Relaxed structures from a DFT study of the aqueous cleavage of the Si-Ge bond of SiH(SiH3)2-GeH3 (a cluster model of SiGe) by HF; 3 further explicit waters

They can include metastable forms and fragments. Learned potentials proposed many of the starting structures.

The reactants' complex (1 F, 1 Ge, 17 H, 3 O and 3 Si atoms, singlet), relaxed in B3LYP-D4 in a continuum of water:
25
pbc="F F F"
Si 1.048 -3.396 -0.007
Si 0.619 -1.099 -0.198
Si 1.143 -0.359 -2.36
Ge 1.954 0.093 1.394
F -3.322 0.526 1.148
O -2.492 1.409 -1.374
O -1.471 1.654 2.213
O -0.502 2.756 -0.02
H 2.482 -3.66 -0.302
H 0.222 -4.182 -0.962
H 0.757 -3.879 1.37
H -0.821 -0.842 0.075
H 0.947 1.111 -2.472
H 0.293 -1.026 -3.382
H 2.567 -0.666 -2.661
H 1.286 0.081 2.786
H 3.345 -0.563 1.52
H 2.155 1.562 0.968
H -2.539 0.973 1.632
H -2.253 0.669 -1.952
H -2.869 0.991 -0.573
H -0.835 1.033 2.605
H -0.997 2.079 1.44
H -1.11 2.271 -0.63
H 0.392 2.466 -0.256

The products' complex (1 F, 1 Ge, 17 H, 3 O and 3 Si atoms, singlet), relaxed in B3LYP-D4 in a continuum of water:
25
pbc="F F F"
Si -0.722 -1.289 2.193
Si 0.508 -0.593 0.319
Si -0.12 1.453 -0.649
Ge 1.533 2.264 3.225
F 2.058 -0.341 0.889
O 1.119 -0.989 -3.717
O -1.582 -1.409 -3.309
O -1.869 -1.143 -0.621
H -1.931 -0.442 2.365
H 0.094 -1.185 3.432
H -1.153 -2.704 2.047
H 0.727 -1.67 -0.676
H 0.947 2.475 -0.474
H -1.36 1.967 -0.011
H -0.372 1.299 -2.105
H 2.513 2.776 2.157
H 1.215 3.392 4.222
H 2.151 1.071 3.972
H -1.81 -1.246 -1.606
H -0.617 -1.283 -3.484
H 0.227 1.815 2.543
H -1.784 -2.3 -3.631
H 1.274 -0.031 -3.683
H -2.622 -0.554 -0.467
H 1.578 -1.333 -2.933

An intermediate (1 F, 1 Ge, 17 H, 3 O and 3 Si atoms, singlet), relaxed in B3LYP-D4 in a continuum of water:
25
pbc="F F F"
Si -0.07 -1.781 1.146
Si 0.763 -1.258 -0.977
Si 1.109 0.984 -1.545
Ge 3.147 -1.317 0.005
F -0.928 -1.317 -1.776
O -0.704 2.058 1.929
O -2.285 2.183 -0.076
O -2.986 -0.03 -0.886
H 0.507 -0.854 2.16
H 0.346 -3.159 1.534
H -1.553 -1.722 1.294
H 1.178 -2.343 -1.907
H 1.353 1.772 -0.303
H 2.327 1.133 -2.392
H -0.01 1.648 -2.272
H 3.599 -0.207 1.017
H 3.519 -2.627 0.786
H 4.287 -1.257 -1.071
H -3.341 -0.564 -0.157
H -0.927 1.359 2.565
H 0.197 1.85 1.631
H -3.074 2.685 0.195
H -1.663 2.106 0.742
H -2.596 1.194 -0.411
H -2.196 -0.536 -1.231

An intermediate (1 F, 1 Ge, 17 H, 3 O and 3 Si atoms, singlet), relaxed in B3LYP-D4 in a continuum of water:
25
pbc="F F F"
Si 1.076 0.338 -2.727
Si -0.868 -0.221 -1.535
Si -2.376 1.539 -1.154
Ge 0.794 1.698 1.145
F -1.689 -1.291 -2.526
O 0.169 -2.391 2.219
O -1.23 -0.388 2.754
O 2.147 -1.68 0.813
H 1.183 1.81 -2.895
H 1.052 -0.276 -4.087
H 2.292 -0.156 -2.03
H -0.619 -1.054 -0.336
H -1.787 2.831 -1.594
H -3.642 1.328 -1.912
H -2.719 1.642 0.289
H 1.25 3.107 0.549
H 0.196 1.191 -0.285
H 2.218 1.001 0.861
H 2.022 -1.936 -0.116
H -0.432 -1.548 2.448
H 0.982 -2.093 1.634
H -0.696 0.389 2.428
H -2.033 -0.385 2.206
H 2.196 -0.699 0.799
H 0.514 -2.758 3.052
